Relaxed structures from a DFT study of these cases:
- bulk polar (Pca21) Hf0.5Zr0.5O2; ordered alloy, stress-free
- bulk rock-salt TaC; stress-free
- a shorted capacitor of polar (Pca21) Hf0.5Zr0.5O2 (001) between C-ended TaC(111) electrodes; 8 cation planes thick, ordered alloy, rock-salt TaC strained to fit the film, single domain

They can include metastable forms, forms that only their symmetry keeps from distorting, and reference structures, such as a clean host or a free molecule. Many lattices were held, and may come from another functional. Learned potentials proposed many of the starting structures, and made any amorphous part.

A periodic stack of film and electrode (40 C, 24 Hf, 96 O, 30 Ta and 24 Zr atoms), relaxed in r2SCAN+rVV10 with its third lattice vector free:
214
Lattice="5.2453 0 0 0.0046 15.1053 0 -0.7776 2.4894 29.3184" pbc="T T T"
Hf 5.098 5.035 0.053
Hf 0.002 9.939 0.121
O 3.45 0.822 0.529
O 0.81 1.513 0.548
O 3.447 10.927 0.549
O 0.901 11.581 0.806
O 3.455 5.94 0.906
O 0.891 6.568 0.907
O 1.449 3.914 1.024
O 1.443 14.002 1.018
O 4.095 3.48 1.084
O 4.062 8.528 1.087
O 4.053 13.598 1.152
O 1.447 8.945 1.303
Hf 0.212 2.555 2.397
Zr 2.855 14.974 2.431
Zr 2.793 4.912 2.512
Zr 2.827 9.983 2.475
Hf 0.233 12.657 2.464
Hf 0.207 7.602 2.557
O 1.991 1.605 3.033
O 4.611 0.852 3.08
O 4.633 10.942 3.123
O 1.998 11.684 3.18
O 4.564 5.915 3.258
O 1.924 6.585 3.301
O 3.893 3.518 3.677
O 1.214 3.911 3.664
O 3.878 8.606 3.707
O 3.921 13.611 3.695
O 1.284 14.046 3.654
O 1.258 8.985 3.775
Zr 2.49 2.553 4.972
Hf -0.129 4.904 5.009
Hf -0.123 9.953 5.013
Zr 2.51 12.649 5.012
Hf -0.123 14.98 4.972
Zr 2.492 7.598 5.053
O 3.338 0.819 5.575
O 0.709 1.595 5.605
O 3.365 5.876 5.703
O 0.723 6.609 5.741
O 3.355 10.92 5.656
O 0.721 11.669 5.662
O 4.06 3.517 6.234
O 1.427 3.943 6.218
O 4.07 13.609 6.23
O 1.418 14.034 6.219
O 4.073 8.58 6.263
O 1.416 8.993 6.284
Hf 0.221 2.575 7.508
Zr 2.834 4.906 7.536
Hf 0.212 7.612 7.547
Zr 2.84 9.961 7.542
Hf 0.215 12.664 7.514
Zr 2.845 15.007 7.519
O 4.647 0.828 8.094
O 2.017 1.656 8.076
O 1.991 11.699 8.145
O 4.603 5.902 8.212
O 1.98 6.65 8.205
O 4.62 10.94 8.204
O 3.919 3.527 8.778
O 1.278 3.963 8.76
O 3.911 8.581 8.8
O 1.271 8.995 8.808
O 3.934 13.601 8.753
O 1.278 14.036 8.756
Hf -0.128 4.887 10.033
Zr 2.506 12.666 10.026
Hf -0.133 14.996 10.033
Zr 2.477 2.553 10.065
Zr 2.485 7.61 10.067
Hf -0.133 9.944 10.057
O 0.639 1.681 10.519
O 3.271 15.849 10.475
O 3.352 5.88 10.692
O 0.703 6.629 10.747
O 3.342 10.91 10.71
O 0.729 11.666 10.68
O 4.059 3.535 11.313
O 1.371 3.992 11.288
O 4.052 8.573 11.334
O 1.412 8.993 11.343
O 4.023 13.575 11.285
O 1.414 14.032 11.273
Zr 2.842 4.893 12.522
Hf 0.226 12.67 12.495
Zr 2.865 15.057 12.527
Hf 0.249 2.544 12.559
Hf 0.201 7.599 12.572
Zr 2.848 9.978 12.584
O 2.175 1.836 12.723
O 4.766 15.777 12.765
O 1.994 6.667 13.213
O 4.692 10.898 13.203
O 1.988 11.726 13.214
O 4.554 5.916 13.303
O 3.913 3.552 13.837
O 1.357 4.064 13.83
O 4.05 13.534 13.843
O 1.285 14.056 13.772
O 3.935 8.559 13.869
O 1.301 9 13.881
O 0.513 1.881 14.743
O 3.118 15.677 14.88
Zr 2.447 2.525 14.988
Zr 2.498 12.84 14.978
Hf -0.153 15.121 14.97
Hf -0.138 4.778 15.068
Zr 2.39 7.517 15.077
Hf -0.192 9.898 15.06
O 3.387 11.015 15.465
O 0.663 6.57 15.605
O 1.079 11.49 16.034
O 3.548 6.029 16.158
O 3.763 8.627 16.334
O 1.27 14.076 16.304
O 4.038 3.501 16.43
O 1.302 4.046 16.415
O 1.16 8.859 16.39
O 3.922 13.547 16.476
O 2.045 1.767 16.928
O 4.712 15.923 17.003
Zr 2.5 10.143 17.162
Hf -0.345 7.238 17.39
O 4.561 10.7 17.535
Hf 0.165 12.662 17.453
Zr 2.878 15.181 17.499
Hf 0.294 2.559 17.634
Zr 2.869 4.68 17.769
O 1.608 6.8 17.937
C -0.156 9.917 18.523
C 2.123 13.372 18.697
C 1.142 10.327 19.048
C 4 5.953 19.146
C 4.134 8.987 19.093
C 1.382 7.325 19.179
C 3.927 2.858 19.268
C 1.339 4.326 19.304
C 0.928 13.536 19.289
C 1.278 16.383 19.379
O 3.902 15.026 19.53
O 3.977 11.945 19.572
Ta 2.275 8.926 20.423
Ta 2.1 11.987 20.437
Ta 2.232 2.839 20.51
Ta -0.357 4.4 20.458
Ta -0.352 7.363 20.509
Ta -0.396 16.548 20.545
Ta 2.262 5.87 20.605
Ta 2.084 14.896 20.582
Ta -0.401 10.406 20.66
Ta -0.436 13.473 20.688
C 3.107 7.404 21.807
C 0.519 8.9 21.804
C 3.062 10.44 21.816
C 0.445 2.875 21.897
C 3.092 4.341 21.877
C 0.474 5.851 21.85
C 0.444 11.938 21.911
C 2.98 13.408 21.904
C 0.381 14.984 21.949
C 3.039 16.457 21.925
Ta 1.329 7.395 23.114
Ta 3.986 8.871 23.118
Ta 3.922 11.936 23.149
Ta 1.31 4.39 23.211
Ta 3.96 5.904 23.178
Ta 1.336 10.391 23.157
Ta 3.869 14.933 23.226
Ta 3.947 2.885 23.253
Ta 1.27 13.434 23.271
Ta 1.284 16.461 23.278
C 2.229 8.903 24.406
C 2.191 5.876 24.509
C -0.385 7.376 24.461
C -0.316 10.419 24.516
C 2.059 11.926 24.527
C 2.184 2.845 24.606
C -0.439 4.367 24.554
C -0.492 13.367 24.615
C 2.176 14.984 24.556
C -0.488 16.478 24.56
Ta 3.16 10.446 25.567
Ta 3.088 7.422 25.651
Ta 0.407 14.949 25.74
Ta 0.435 8.831 25.821
Ta 3.035 4.312 25.915
Ta 0.365 5.857 25.9
Ta 2.864 13.423 25.876
Ta 3.021 16.434 26.035
Ta 0.424 2.821 26.066
Ta 0.38 11.847 26.306
O 1.571 10.245 26.793
C 3.946 9.111 26.935
O 3.64 11.857 26.969
C 3.901 2.914 27.113
C 1.328 4.418 27.07
C 3.877 6.046 27.22
C 1.355 13.603 27.219
C 1.228 16.427 27.22
C 4.096 14.545 27.301
C 1.571 7.196 27.354
C 0.028 13.743 27.555
C 2.859 6.802 27.803
O 0.843 8.152 28.029
O 3.62 9.247 28.204
O 3.706 15.533 28.16
O 0.34 11.278 28.259
Zr 1.738 4.956 29.183
Zr 1.688 9.969 29.23
Zr 1.768 15.11 29.18
Hf 4.368 17.455 29.185
